Relaxed crystal structures

YCu2O4 (C2/c), relaxed in HSE06:
{"group": "C2/c", "cell": {"a": 7.794, "b": 9.529, "c": 5.591, "beta": 133.07}, "sites": [["Y", "4e", 0, 0.3751, 0.25], ["Cu", "4a", 0, 0, 0], ["Cu", "4c", 0.25, 0.25, 0], ["O", "8f", 0.157, 0.1798, 0.1985], ["O", "8f", 0.211, 0.4245, 0.0962]]}

Y7Cu16O29(BO3) (P1), relaxed in HSE06:
{"group": "P1", "cell": {"a": 7.913, "b": 9.538, "c": 8.037, "alpha": 91.48, "beta": 89.94, "gamma": 90.74}, "sites": [["B", "1a", 0.0172, 0.8691, 0.0778], ["Y", "1a", 0.5029, 0.5021, -0.0051], ["Y", "1a", 0.4952, -0.001, 0.501], ["Y", "1a", 0.0043, 0.5003, 0.499], ["Y", "1a", 0.7572, 0.2444, 0.2357], ["Y", "1a", 0.2611, 0.741, 0.2606], ["Y", "1a", 0.2447, 0.2446, 0.7549], ["Y", "1a", 0.7525, 0.7558, 0.7475], ["Cu", "1a", 0.1205, 0.6256, 0.8788], ["Cu", "1a", 0.6259, 0.1244, 0.8664], ["Cu", "1a", 0.6253, 0.6227, 0.379], ["Cu", "1a", 0.1244, 0.1249, 0.3571], ["Cu", "1a", 0.8833, 0.6197, 0.1294], ["Cu", "1a", 0.3708, 0.1264, 0.125], ["Cu", "1a", 0.3748, 0.623, 0.6406], ["Cu", "1a", 0.8701, 0.1287, 0.6015], ["Cu", "1a", 0.3779, 0.8807, 0.8864], ["Cu", "1a", 0.8711, 0.3755, 0.8585], ["Cu", "1a", 0.87, 0.8698, 0.3735], ["Cu", "1a", 0.3774, 0.375, 0.3773], ["Cu", "1a", 0.628, 0.8823, 0.1267], ["Cu", "1a", 0.1274, 0.3756, 0.1285], ["Cu", "1a", 0.1204, 0.8783, 0.6185], ["Cu", "1a", 0.6202, 0.3724, 0.6229], ["O", "1a", 0.154, 0.81, 0.9941], ["O", "1a", 0.6794, 0.3029, 0.9537], ["O", "1a", 0.6664, 0.7955, 0.4719], ["O", "1a", 0.1875, 0.3031, 0.4694], ["O", "1a", 0.8566, 0.8172, 0.0356], ["O", "1a", 0.3231, 0.3015, 0.0418], ["O", "1a", 0.3165, 0.8039, 0.5394], ["O", "1a", 0.8233, 0.3002, 0.5193], ["O", "1a", 0.0509, 0.9379, 0.2274], ["O", "1a", 0.5731, 0.4467, 0.2846], ["O", "1a", 0.5812, 0.9494, 0.7778], ["O", "1a", 0.0662, 0.445, 0.7762], ["O", "1a", 0.9172, 0.9501, 0.6725], ["O", "1a", 0.4203, 0.4414, 0.7306], ["O", "1a", 0.4152, 0.9501, 0.218], ["O", "1a", 0.9334, 0.4413, 0.2185], ["O", "1a", 0.3024, 0.0623, 0.925], ["O", "1a", 0.7884, 0.551, 0.9227], ["O", "1a", 0.7744, 0.0543, 0.4124], ["O", "1a", 0.2919, 0.5473, 0.4296], ["O", "1a", 0.6861, 0.0641, 0.0667], ["O", "1a", 0.2209, 0.55, 0.076], ["O", "1a", 0.2076, 0.0471, 0.5585], ["O", "1a", 0.7177, 0.5551, 0.5675], ["O", "1a", 0.0375, 0.2076, 0.1695], ["O", "1a", 0.5457, 0.6954, 0.1866], ["O", "1a", 0.5319, 0.1893, 0.6749], ["O", "1a", 0.034, 0.7057, 0.6801], ["O", "1a", 0.9529, 0.2043, 0.7946], ["O", "1a", 0.4725, 0.7006, 0.8421], ["O", "1a", 0.4595, 0.2003, 0.3221], ["O", "1a", 0.9809, 0.6927, 0.3319]]}

Y7Cu16BeO32 (P1), relaxed in HSE06:
{"group": "P1", "cell": {"a": 7.773, "b": 9.51, "c": 8.171, "alpha": 90.74, "beta": 88.78, "gamma": 90.08}, "sites": [["Be", "1a", 0.0129, 0.8923, 0.0675], ["Y", "1a", 0.4997, 0.4983, -0.0018], ["Y", "1a", 0.4962, -0.0006, 0.4985], ["Y", "1a", 0.0031, 0.4992, 0.5013], ["Y", "1a", 0.7528, 0.2461, 0.2348], ["Y", "1a", 0.2604, 0.7434, 0.2536], ["Y", "1a", 0.2446, 0.2429, 0.7536], ["Y", "1a", 0.7488, 0.7533, 0.7509], ["Cu", "1a", 0.1229, 0.6288, 0.8764], ["Cu", "1a", 0.6261, 0.1212, 0.873], ["Cu", "1a", 0.6283, 0.6206, 0.3756], ["Cu", "1a", 0.125, 0.1258, 0.3605], ["Cu", "1a", 0.8756, 0.6247, 0.1276], ["Cu", "1a", 0.3722, 0.1231, 0.1211], ["Cu", "1a", 0.3748, 0.623, 0.628], ["Cu", "1a", 0.8703, 0.1271, 0.6105], ["Cu", "1a", 0.3706, 0.8772, 0.8762], ["Cu", "1a", 0.8719, 0.3782, 0.8632], ["Cu", "1a", 0.8748, 0.8735, 0.3738], ["Cu", "1a", 0.3752, 0.3719, 0.3748], ["Cu", "1a", 0.6272, 0.8772, 0.1273], ["Cu", "1a", 0.1251, 0.379, 0.1263], ["Cu", "1a", 0.1206, 0.8789, 0.6192], ["Cu", "1a", 0.6225, 0.3702, 0.623], ["O", "1a", 0.1706, 0.8126, 0.9823], ["O", "1a", 0.6834, 0.3056, 0.9654], ["O", "1a", 0.6836, 0.8027, 0.4749], ["O", "1a", 0.1822, 0.3029, 0.4742], ["O", "1a", 0.8351, 0.8153, 0.0332], ["O", "1a", 0.3162, 0.3058, 0.0251], ["O", "1a", 0.3169, 0.8035, 0.5299], ["O", "1a", 0.8166, 0.2983, 0.5226], ["O", "1a", 0.0569, 0.9403, 0.2511], ["O", "1a", 0.5677, 0.4412, 0.2741], ["O", "1a", 0.5639, 0.9404, 0.7736], ["O", "1a", 0.0692, 0.4477, 0.7738], ["O", "1a", 0.9178, 0.9529, 0.69], ["O", "1a", 0.4315, 0.4413, 0.722], ["O", "1a", 0.4296, 0.9396, 0.2245], ["O", "1a", 0.9311, 0.4476, 0.2268], ["O", "1a", 0.3024, 0.0533, 0.9148], ["O", "1a", 0.7889, 0.5531, 0.9243], ["O", "1a", 0.7883, 0.0511, 0.4199], ["O", "1a", 0.2892, 0.5482, 0.4241], ["O", "1a", 0.6889, 0.0535, 0.081], ["O", "1a", 0.2143, 0.5542, 0.076], ["O", "1a", 0.208, 0.0483, 0.5618], ["O", "1a", 0.7129, 0.5454, 0.5777], ["O", "1a", 0.0388, 0.2087, 0.1722], ["O", "1a", 0.5484, 0.6977, 0.1731], ["O", "1a", 0.5374, 0.1963, 0.67], ["O", "1a", 0.0335, 0.7057, 0.677], ["O", "1a", 0.95, 0.2045, 0.7974], ["O", "1a", 0.457, 0.6986, 0.8317], ["O", "1a", 0.4594, 0.1974, 0.3258], ["O", "1a", 0.9653, 0.7004, 0.3295]]}

Y7Cu16AuO32 (P1), relaxed in HSE06:
{"group": "P1", "cell": {"a": 7.895, "b": 9.509, "c": 8.198, "alpha": 91.19, "beta": 89.36, "gamma": 89.15}, "sites": [["Au", "1a", 0.0974, 0.0009, 0.0619], ["Y", "1a", 0.5002, 0.4983, -0.0008], ["Y", "1a", 0.4953, -0.0004, 0.4977], ["Y", "1a", -0.0019, 0.5008, 0.4954], ["Y", "1a", 0.7499, 0.2464, 0.2384], ["Y", "1a", 0.2527, 0.7406, 0.2551], ["Y", "1a", 0.2501, 0.255, 0.7483], ["Y", "1a", 0.7535, 0.7541, 0.7582], ["Cu", "1a", 0.1221, 0.6306, 0.8762], ["Cu", "1a", 0.6321, 0.1217, 0.8727], ["Cu", "1a", 0.6243, 0.6205, 0.3764], ["Cu", "1a", 0.1261, 0.1278, 0.3806], ["Cu", "1a", 0.8679, 0.6211, 0.1286], ["Cu", "1a", 0.3948, 0.13, 0.1197], ["Cu", "1a", 0.3756, 0.6254, 0.6254], ["Cu", "1a", 0.8704, 0.1268, 0.6135], ["Cu", "1a", 0.3813, 0.8752, 0.8683], ["Cu", "1a", 0.8758, 0.3768, 0.8638], ["Cu", "1a", 0.8651, 0.8714, 0.3791], ["Cu", "1a", 0.3741, 0.375, 0.3736], ["Cu", "1a", 0.6127, 0.8717, 0.1294], ["Cu", "1a", 0.1291, 0.3756, 0.1194], ["Cu", "1a", 0.1221, 0.8813, 0.6223], ["Cu", "1a", 0.6251, 0.3722, 0.6241], ["O", "1a", 0.1913, 0.8147, 0.979], ["O", "1a", 0.6929, 0.3034, 0.9666], ["O", "1a", 0.677, 0.8023, 0.4739], ["O", "1a", 0.1843, 0.3073, 0.4717], ["O", "1a", 0.8008, 0.7991, 0.0314], ["O", "1a", 0.3314, 0.3031, 0.0158], ["O", "1a", 0.3157, 0.8053, 0.5334], ["O", "1a", 0.8172, 0.2982, 0.5255], ["O", "1a", 0.0582, 0.9405, 0.2942], ["O", "1a", 0.5636, 0.4411, 0.2756], ["O", "1a", 0.5657, 0.9439, 0.7701], ["O", "1a", 0.0665, 0.4503, 0.7723], ["O", "1a", 0.9192, 0.9531, 0.6903], ["O", "1a", 0.4349, 0.4461, 0.7197], ["O", "1a", 0.4197, 0.9424, 0.2291], ["O", "1a", 0.9263, 0.4401, 0.2294], ["O", "1a", 0.291, 0.0523, 0.9072], ["O", "1a", 0.7877, 0.5483, 0.9233], ["O", "1a", 0.78, 0.0508, 0.4259], ["O", "1a", 0.2846, 0.5501, 0.4239], ["O", "1a", 0.6744, 0.0511, 0.0842], ["O", "1a", 0.2172, 0.5595, 0.0708], ["O", "1a", 0.2136, 0.0523, 0.5752], ["O", "1a", 0.7133, 0.5458, 0.5773], ["O", "1a", 0.038, 0.1857, 0.1695], ["O", "1a", 0.5332, 0.6958, 0.1781], ["O", "1a", 0.5404, 0.1991, 0.6725], ["O", "1a", 0.0361, 0.7086, 0.6777], ["O", "1a", 0.9611, 0.2042, 0.7966], ["O", "1a", 0.4663, 0.7009, 0.826], ["O", "1a", 0.4638, 0.2013, 0.3294], ["O", "1a", 0.958, 0.6987, 0.33]]}

Y7Cu16ZnO32 (P1), relaxed in HSE06:
{"group": "P1", "cell": {"a": 7.775, "b": 9.5, "c": 8.143, "alpha": 90.02, "beta": 88.84, "gamma": 89.67}, "sites": [["Zn", "1a", 0.0037, 0.9771, 0.022], ["Y", "1a", 0.4986, 0.4988, 0.9993], ["Y", "1a", 0.4972, -0.0015, 0.4996], ["Y", "1a", 0.0035, 0.5006, 0.4999], ["Y", "1a", 0.7534, 0.2464, 0.2413], ["Y", "1a", 0.2519, 0.7501, 0.2469], ["Y", "1a", 0.2471, 0.2443, 0.7534], ["Y", "1a", 0.7469, 0.751, 0.7513], ["Cu", "1a", 0.1221, 0.6257, 0.8744], ["Cu", "1a", 0.6307, 0.1197, 0.878], ["Cu", "1a", 0.6262, 0.6225, 0.3741], ["Cu", "1a", 0.1265, 0.126, 0.3694], ["Cu", "1a", 0.8762, 0.624, 0.1244], ["Cu", "1a", 0.3698, 0.1218, 0.1226], ["Cu", "1a", 0.3747, 0.6238, 0.625], ["Cu", "1a", 0.8731, 0.1249, 0.6205], ["Cu", "1a", 0.3687, 0.8742, 0.8762], ["Cu", "1a", 0.8713, 0.3746, 0.8674], ["Cu", "1a", 0.8774, 0.8743, 0.3762], ["Cu", "1a", 0.3767, 0.3733, 0.3739], ["Cu", "1a", 0.6301, 0.8734, 0.1234], ["Cu", "1a", 0.1247, 0.3746, 0.1245], ["Cu", "1a", 0.1226, 0.8784, 0.6226], ["Cu", "1a", 0.6233, 0.3702, 0.6257], ["O", "1a", 0.1772, 0.8047, 0.9741], ["O", "1a", 0.6825, 0.303, 0.9711], ["O", "1a", 0.683, 0.8035, 0.4734], ["O", "1a", 0.1837, 0.3042, 0.4733], ["O", "1a", 0.8222, 0.8036, 0.0233], ["O", "1a", 0.317, 0.3035, 0.0238], ["O", "1a", 0.316, 0.8046, 0.5272], ["O", "1a", 0.8194, 0.2969, 0.5294], ["O", "1a", 0.0671, 0.9455, 0.2743], ["O", "1a", 0.5696, 0.4423, 0.2747], ["O", "1a", 0.563, 0.944, 0.7776], ["O", "1a", 0.0668, 0.4444, 0.774], ["O", "1a", 0.9244, 0.953, 0.7088], ["O", "1a", 0.4313, 0.4421, 0.7221], ["O", "1a", 0.4357, 0.944, 0.2231], ["O", "1a", 0.9321, 0.444, 0.2269], ["O", "1a", 0.2755, 0.0456, 0.9253], ["O", "1a", 0.7872, 0.5483, 0.9233], ["O", "1a", 0.7909, 0.051, 0.4296], ["O", "1a", 0.2894, 0.5494, 0.4219], ["O", "1a", 0.7241, 0.0449, 0.078], ["O", "1a", 0.2116, 0.5498, 0.0762], ["O", "1a", 0.2118, 0.0501, 0.5728], ["O", "1a", 0.713, 0.5446, 0.5763], ["O", "1a", 0.0391, 0.2006, 0.1691], ["O", "1a", 0.5407, 0.6985, 0.1711], ["O", "1a", 0.537, 0.1967, 0.6756], ["O", "1a", 0.0333, 0.7043, 0.6731], ["O", "1a", 0.9526, 0.1991, 0.8091], ["O", "1a", 0.4597, 0.6984, 0.8275], ["O", "1a", 0.4636, 0.1981, 0.3245], ["O", "1a", 0.964, 0.7008, 0.3261]]}

LiY7Cu16O32 (P2), relaxed in HSE06:
{"group": "P2", "cell": {"a": 7.84, "b": 9.469, "c": 8.136, "beta": 90.95}, "sites": [["Li", "1a", 0, 0, 0], ["Y", "1b", 0, 0.4531, 0.5], ["Y", "1c", 0.5, 0.4573, 0], ["Y", "1d", 0.5, 0.9594, 0.5], ["Y", "2e", 0.2486, 0.7124, 0.2407], ["Y", "2e", 0.2512, 0.2049, 0.7542], ["Cu", "2e", 0.1222, 0.0778, 0.3792], ["Cu", "2e", 0.1254, 0.3291, 0.1248], ["Cu", "2e", 0.1267, 0.5807, 0.8669], ["Cu", "2e", 0.128, 0.83, 0.6226], ["Cu", "2e", 0.3726, 0.8371, 0.8775], ["Cu", "2e", 0.3747, 0.3344, 0.3746], ["Cu", "2e", 0.3766, 0.0836, 0.1268], ["Cu", "2e", 0.3766, 0.586, 0.6259], ["O", "2e", 0.0344, 0.2508, 0.3259], ["O", "2e", 0.0444, 0.7554, 0.8093], ["O", "2e", 0.0679, 0.5104, 0.2274], ["O", "2e", 0.0743, 0.0037, 0.7048], ["O", "2e", 0.1812, 0.6578, 0.531], ["O", "2e", 0.1866, 0.1519, 0.0254], ["O", "2e", 0.2114, 0.4076, 0.9238], ["O", "2e", 0.2113, 0.9034, 0.4317], ["O", "2e", 0.2862, 0.4104, 0.5768], ["O", "2e", 0.3001, 0.9074, 0.0844], ["O", "2e", 0.3151, 0.6526, 0.9701], ["O", "2e", 0.316, 0.1524, 0.4691], ["O", "2e", 0.4311, 0.0151, 0.7718], ["O", "2e", 0.4315, 0.5166, 0.2782], ["O", "2e", 0.4626, 0.7597, 0.6737], ["O", "2e", 0.4635, 0.2609, 0.1731]]}

Y7Cu16GaO32 (P2), relaxed in HSE06:
{"group": "P2", "cell": {"a": 7.703, "b": 9.565, "c": 8.118, "beta": 91.36}, "sites": [["Y", "1a", 0, 0, 0], ["Y", "1b", 0, 0.5033, 0.5], ["Y", "1c", 0.5, 0.5031, 0], ["Y", "2e", 0.247, 0.2515, 0.7482], ["Y", "2e", 0.2564, 0.7543, 0.2543], ["Cu", "2e", 0.1229, 0.628, 0.8747], ["Cu", "2e", 0.127, 0.3763, 0.1248], ["Cu", "2e", 0.1359, 0.8786, 0.6231], ["Cu", "2e", 0.1372, 0.1261, 0.3793], ["Cu", "2e", 0.3728, 0.6251, 0.6264], ["Cu", "2e", 0.3772, 0.1257, 0.1303], ["Cu", "2e", 0.377, 0.8767, 0.87], ["Cu", "2e", 0.3783, 0.3788, 0.3741], ["Ga", "1d", 0.5, 0.0367, 0.5], ["O", "2e", 0.0362, 0.8026, 0.8231], ["O", "2e", 0.0437, 0.2987, 0.3283], ["O", "2e", 0.0591, 0.0541, 0.7176], ["O", "2e", 0.0702, 0.5562, 0.225], ["O", "2e", 0.1813, 0.6982, 0.5239], ["O", "2e", 0.1861, 0.1957, 0.0226], ["O", "2e", 0.2105, 0.4531, 0.9221], ["O", "2e", 0.2492, 0.9603, 0.4331], ["O", "2e", 0.2855, 0.4506, 0.5764], ["O", "2e", 0.2928, 0.9534, 0.074], ["O", "2e", 0.3164, 0.6988, 0.9758], ["O", "2e", 0.33, 0.1995, 0.475], ["O", "2e", 0.4326, 0.5562, 0.2736], ["O", "2e", 0.438, 0.0534, 0.7509], ["O", "2e", 0.4577, 0.7959, 0.6745], ["O", "2e", 0.4661, 0.2998, 0.1736]]}

LiY7Cu16O32 (P2), relaxed in B3LYP:
{"group": "P2", "cell": {"a": 7.949, "b": 9.551, "c": 8.221, "beta": 90.99}, "sites": [["Li", "1a", 0, 0.0066, 0], ["Y", "1b", 0, 0.4531, 0.5], ["Y", "1c", 0.5, 0.4575, 0], ["Y", "1d", 0.5, 0.9594, 0.5], ["Y", "2e", 0.2485, 0.7125, 0.2404], ["Y", "2e", 0.2515, 0.2047, 0.7539], ["Cu", "2e", 0.1222, 0.0778, 0.379], ["Cu", "2e", 0.1255, 0.3289, 0.1247], ["Cu", "2e", 0.1267, 0.5803, 0.867], ["Cu", "2e", 0.128, 0.8299, 0.622], ["Cu", "2e", 0.3722, 0.837, 0.8773], ["Cu", "2e", 0.3747, 0.3344, 0.3744], ["Cu", "2e", 0.3769, 0.0835, 0.1268], ["Cu", "2e", 0.3766, 0.5859, 0.6258], ["O", "2e", 0.0333, 0.2505, 0.3244], ["O", "2e", 0.0428, 0.7542, 0.8068], ["O", "2e", 0.0669, 0.5095, 0.2275], ["O", "2e", 0.0736, 0.0036, 0.7048], ["O", "2e", 0.1824, 0.658, 0.5301], ["O", "2e", 0.1877, 0.1523, 0.025], ["O", "2e", 0.2129, 0.4076, 0.9251], ["O", "2e", 0.2128, 0.9039, 0.4322], ["O", "2e", 0.285, 0.4104, 0.5753], ["O", "2e", 0.3004, 0.9073, 0.0833], ["O", "2e", 0.3139, 0.6531, 0.9706], ["O", "2e", 0.3152, 0.1528, 0.4691], ["O", "2e", 0.4316, 0.0148, 0.7716], ["O", "2e", 0.4326, 0.5162, 0.2776], ["O", "2e", 0.4634, 0.7596, 0.6748], ["O", "2e", 0.4647, 0.2607, 0.1743]]}

LiY7Cu16O32 (P1), relaxed in HSE06:
{"group": "P1", "cell": {"a": 7.839, "b": 9.474, "c": 8.127, "alpha": 89.96, "beta": 89.04, "gamma": 89.19}, "sites": [["Li", "1a", 0.9914, 0.9611, 0.0297], ["Y", "1a", 0.5029, 0.5017, 1.0004], ["Y", "1a", 0.4974, 0.9971, 0.501], ["Y", "1a", 0.0024, 0.502, 0.5005], ["Y", "1a", 0.7574, 0.2447, 0.2374], ["Y", "1a", 0.244, 0.7518, 0.244], ["Y", "1a", 0.2478, 0.2453, 0.7538], ["Y", "1a", 0.7515, 0.753, 0.7515], ["Cu", "1a", 0.127, 0.6278, 0.8751], ["Cu", "1a", 0.6314, 0.1211, 0.873], ["Cu", "1a", 0.6233, 0.6233, 0.3737], ["Cu", "1a", 0.1262, 0.125, 0.3753], ["Cu", "1a", 0.8735, 0.626, 0.1242], ["Cu", "1a", 0.3731, 0.123, 0.1239], ["Cu", "1a", 0.376, 0.624, 0.6251], ["Cu", "1a", 0.8722, 0.1266, 0.6161], ["Cu", "1a", 0.3786, 0.8746, 0.8777], ["Cu", "1a", 0.8735, 0.3759, 0.865], ["Cu", "1a", 0.8755, 0.875, 0.377], ["Cu", "1a", 0.3735, 0.3739, 0.3717], ["Cu", "1a", 0.6234, 0.8763, 0.1233], ["Cu", "1a", 0.1251, 0.3735, 0.1292], ["Cu", "1a", 0.1245, 0.8789, 0.6223], ["Cu", "1a", 0.6232, 0.3719, 0.6242], ["O", "1a", 0.187, 0.8061, 0.9722], ["O", "1a", 0.6851, 0.3046, 0.9666], ["O", "1a", 0.68, 0.8044, 0.4695], ["O", "1a", 0.1848, 0.3057, 0.4746], ["O", "1a", 0.8128, 0.804, 0.0263], ["O", "1a", 0.3208, 0.2973, 0.0343], ["O", "1a", 0.3177, 0.8046, 0.5268], ["O", "1a", 0.8177, 0.2995, 0.5257], ["O", "1a", 0.0672, 0.9445, 0.2861], ["O", "1a", 0.5678, 0.441, 0.2757], ["O", "1a", 0.5681, 0.9431, 0.7734], ["O", "1a", 0.0688, 0.4458, 0.7757], ["O", "1a", 0.9234, 0.9526, 0.6987], ["O", "1a", 0.4322, 0.4422, 0.7249], ["O", "1a", 0.4259, 0.9507, 0.2171], ["O", "1a", 0.9327, 0.4454, 0.2248], ["O", "1a", 0.3045, 0.0534, 0.9295], ["O", "1a", 0.788, 0.5497, 0.9229], ["O", "1a", 0.7858, 0.0526, 0.427], ["O", "1a", 0.2884, 0.5491, 0.4229], ["O", "1a", 0.7042, 0.0495, 0.0801], ["O", "1a", 0.2152, 0.547, 0.0754], ["O", "1a", 0.2163, 0.0509, 0.5795], ["O", "1a", 0.7127, 0.5464, 0.5766], ["O", "1a", 0.0398, 0.203, 0.1773], ["O", "1a", 0.5337, 0.7014, 0.173], ["O", "1a", 0.5374, 0.198, 0.6688], ["O", "1a", 0.036, 0.7047, 0.6726], ["O", "1a", 0.956, 0.2015, 0.8027], ["O", "1a", 0.4642, 0.6991, 0.8257], ["O", "1a", 0.4562, 0.1959, 0.3168], ["O", "1a", 0.9625, 0.7004, 0.3264]]}

Y7Cu16TiO32 (P1), relaxed in HSE06:
{"group": "P1", "cell": {"a": 7.709, "b": 9.544, "c": 8.113, "alpha": 89.78, "beta": 89.05, "gamma": 90.34}, "sites": [["Ti", "1a", 1.0043, 0.9817, 0.0111], ["Y", "1a", 0.5019, 0.4992, 0.9998], ["Y", "1a", 0.5026, 1.0002, 0.4997], ["Y", "1a", 0.0004, 0.5014, 0.4973], ["Y", "1a", 0.7546, 0.2476, 0.2519], ["Y", "1a", 0.2524, 0.7488, 0.2466], ["Y", "1a", 0.244, 0.2489, 0.7491], ["Y", "1a", 0.7471, 0.752, 0.75], ["Cu", "1a", 0.1199, 0.6234, 0.8734], ["Cu", "1a", 0.6344, 0.1249, 0.8764], ["Cu", "1a", 0.6256, 0.6271, 0.3779], ["Cu", "1a", 0.1224, 0.1247, 0.3661], ["Cu", "1a", 0.8826, 0.6223, 0.128], ["Cu", "1a", 0.3683, 0.124, 0.1214], ["Cu", "1a", 0.3731, 0.6274, 0.624], ["Cu", "1a", 0.8753, 0.1259, 0.6294], ["Cu", "1a", 0.3611, 0.8766, 0.879], ["Cu", "1a", 0.8741, 0.3747, 0.8767], ["Cu", "1a", 0.8747, 0.8742, 0.3721], ["Cu", "1a", 0.3773, 0.3743, 0.3729], ["Cu", "1a", 0.6417, 0.8763, 0.1208], ["Cu", "1a", 0.1272, 0.3732, 0.1205], ["Cu", "1a", 0.1197, 0.8764, 0.6275], ["Cu", "1a", 0.6234, 0.3756, 0.6274], ["O", "1a", 0.1636, 0.8071, 0.973], ["O", "1a", 0.681, 0.3033, 0.9775], ["O", "1a", 0.6722, 0.8037, 0.4863], ["O", "1a", 0.1817, 0.3034, 0.4705], ["O", "1a", 0.8399, 0.8088, 0.0271], ["O", "1a", 0.3201, 0.303, 0.0208], ["O", "1a", 0.3086, 0.8068, 0.5206], ["O", "1a", 0.8177, 0.3071, 0.5295], ["O", "1a", 0.0681, 0.951, 0.2325], ["O", "1a", 0.5715, 0.4462, 0.2754], ["O", "1a", 0.5586, 0.9485, 0.7861], ["O", "1a", 0.0674, 0.4439, 0.7744], ["O", "1a", 0.938, 0.9485, 0.7476], ["O", "1a", 0.4298, 0.4473, 0.7249], ["O", "1a", 0.4442, 0.9474, 0.2134], ["O", "1a", 0.9347, 0.4401, 0.2224], ["O", "1a", 0.25, 0.0431, 0.931], ["O", "1a", 0.7883, 0.5515, 0.9246], ["O", "1a", 0.7879, 0.0555, 0.4258], ["O", "1a", 0.293, 0.549, 0.421], ["O", "1a", 0.754, 0.043, 0.0662], ["O", "1a", 0.2156, 0.5498, 0.0745], ["O", "1a", 0.2054, 0.0489, 0.5702], ["O", "1a", 0.7118, 0.5492, 0.5799], ["O", "1a", 0.0403, 0.1988, 0.1641], ["O", "1a", 0.5481, 0.7036, 0.1697], ["O", "1a", 0.5336, 0.2003, 0.6774], ["O", "1a", 0.0324, 0.7018, 0.6736], ["O", "1a", 0.9588, 0.2002, 0.832], ["O", "1a", 0.4527, 0.7045, 0.8297], ["O", "1a", 0.4623, 0.1997, 0.322], ["O", "1a", 0.9746, 0.695, 0.3271]]}

Y7BiCu16O32 (P2), relaxed in HSE06:
{"group": "P2", "cell": {"a": 7.821, "b": 9.546, "c": 8.196, "beta": 91.08}, "sites": [["Y", "1a", 0, 0, 0], ["Y", "1b", 0, 0.5002, 0.5], ["Y", "1c", 0.5, 0.4999, 0], ["Y", "2e", 0.249, 0.7494, 0.2504], ["Y", "2e", 0.2501, 0.2511, 0.7518], ["Bi", "1d", 0.5, 0.0018, 0.5], ["Cu", "2e", 0.1195, 0.1255, 0.3731], ["Cu", "2e", 0.1234, 0.8746, 0.6258], ["Cu", "2e", 0.1243, 0.3756, 0.1252], ["Cu", "2e", 0.1252, 0.6248, 0.8757], ["Cu", "2e", 0.3741, 0.1252, 0.1234], ["Cu", "2e", 0.3738, 0.3749, 0.3743], ["Cu", "2e", 0.3737, 0.8738, 0.8785], ["Cu", "2e", 0.3749, 0.6232, 0.6269], ["O", "2e", 0.0351, 0.3002, 0.3256], ["O", "2e", 0.039, 0.7991, 0.8279], ["O", "2e", 0.0663, 0.555, 0.2246], ["O", "2e", 0.071, 0.0556, 0.7268], ["O", "2e", 0.1814, 0.1958, 0.0272], ["O", "2e", 0.184, 0.695, 0.5267], ["O", "2e", 0.1994, 0.9496, 0.4203], ["O", "2e", 0.2123, 0.4506, 0.9237], ["O", "2e", 0.2859, 0.9506, 0.0784], ["O", "2e", 0.2877, 0.4498, 0.5762], ["O", "2e", 0.3107, 0.1966, 0.4735], ["O", "2e", 0.316, 0.6944, 0.9768], ["O", "2e", 0.431, 0.0553, 0.7838], ["O", "2e", 0.4329, 0.5531, 0.2751], ["O", "2e", 0.4613, 0.2991, 0.173], ["O", "2e", 0.4619, 0.7953, 0.6802]]}

LiY7Cu16O32 (P1), relaxed in HSE06:
{"group": "P1", "cell": {"a": 7.735, "b": 9.507, "c": 8.127, "alpha": 90.08, "beta": 88.95, "gamma": 90.17}, "sites": [["Li", "1a", 0.379, 0.6231, 0.6207], ["Y", "1a", 0.4999, 0.5005, 0.9954], ["Y", "1a", 0.4963, 0.9972, 0.4986], ["Y", "1a", 0.0076, 0.5019, 0.4982], ["Y", "1a", 0.7501, 0.2487, 0.2461], ["Y", "1a", 0.2515, 0.753, 0.2508], ["Y", "1a", 0.254, 0.2454, 0.7531], ["Y", "1a", 0.742, 0.7513, 0.7524], ["Cu", "1a", 0.1255, 0.6226, 0.8712], ["Cu", "1a", 0.6341, 0.1188, 0.8797], ["Cu", "1a", 0.6232, 0.6236, 0.3762], ["Cu", "1a", 0.1267, 0.1264, 0.3716], ["Cu", "1a", 0.8739, 0.6242, 0.1273], ["Cu", "1a", 0.3651, 0.1202, 0.123], ["Cu", "1a", 0.9989, 1.0192, 0.0091], ["Cu", "1a", 0.875, 0.1257, 0.6213], ["Cu", "1a", 0.3651, 0.8678, 0.8771], ["Cu", "1a", 0.8722, 0.3755, 0.8702], ["Cu", "1a", 0.8788, 0.8766, 0.3754], ["Cu", "1a", 0.3745, 0.3751, 0.3718], ["Cu", "1a", 0.6351, 0.8722, 0.121], ["Cu", "1a", 0.1218, 0.3751, 0.1217], ["Cu", "1a", 0.1265, 0.8794, 0.6248], ["Cu", "1a", 0.6225, 0.37, 0.6289], ["O", "1a", 0.1735, 0.7895, 0.9653], ["O", "1a", 0.6841, 0.302, 0.9733], ["O", "1a", 0.6835, 0.8051, 0.4744], ["O", "1a", 0.1829, 0.305, 0.4764], ["O", "1a", 0.8196, 0.7966, 0.0212], ["O", "1a", 0.315, 0.3023, 0.025], ["O", "1a", 0.3145, 0.8099, 0.521], ["O", "1a", 0.8214, 0.2987, 0.5318], ["O", "1a", 0.069, 0.9481, 0.2724], ["O", "1a", 0.5691, 0.4437, 0.2727], ["O", "1a", 0.5582, 0.9451, 0.7829], ["O", "1a", 0.0703, 0.4495, 0.7789], ["O", "1a", 0.9246, 0.9535, 0.7099], ["O", "1a", 0.4322, 0.4373, 0.7283], ["O", "1a", 0.4405, 0.9461, 0.2184], ["O", "1a", 0.9316, 0.4448, 0.2269], ["O", "1a", 0.2527, 0.0372, 0.9329], ["O", "1a", 0.7886, 0.5468, 0.9244], ["O", "1a", 0.7928, 0.0529, 0.4294], ["O", "1a", 0.285, 0.5491, 0.41], ["O", "1a", 0.7437, 0.0423, 0.0734], ["O", "1a", 0.2062, 0.5509, 0.0636], ["O", "1a", 0.212, 0.0517, 0.5749], ["O", "1a", 0.7104, 0.5459, 0.578], ["O", "1a", 0.0375, 0.2032, 0.1717], ["O", "1a", 0.5394, 0.7, 0.1727], ["O", "1a", 0.5392, 0.1942, 0.6778], ["O", "1a", 0.0418, 0.7007, 0.6814], ["O", "1a", 0.9564, 0.2005, 0.8118], ["O", "1a", 0.4626, 0.6988, 0.83], ["O", "1a", 0.4628, 0.1982, 0.3247], ["O", "1a", 0.964, 0.7026, 0.3291]]}
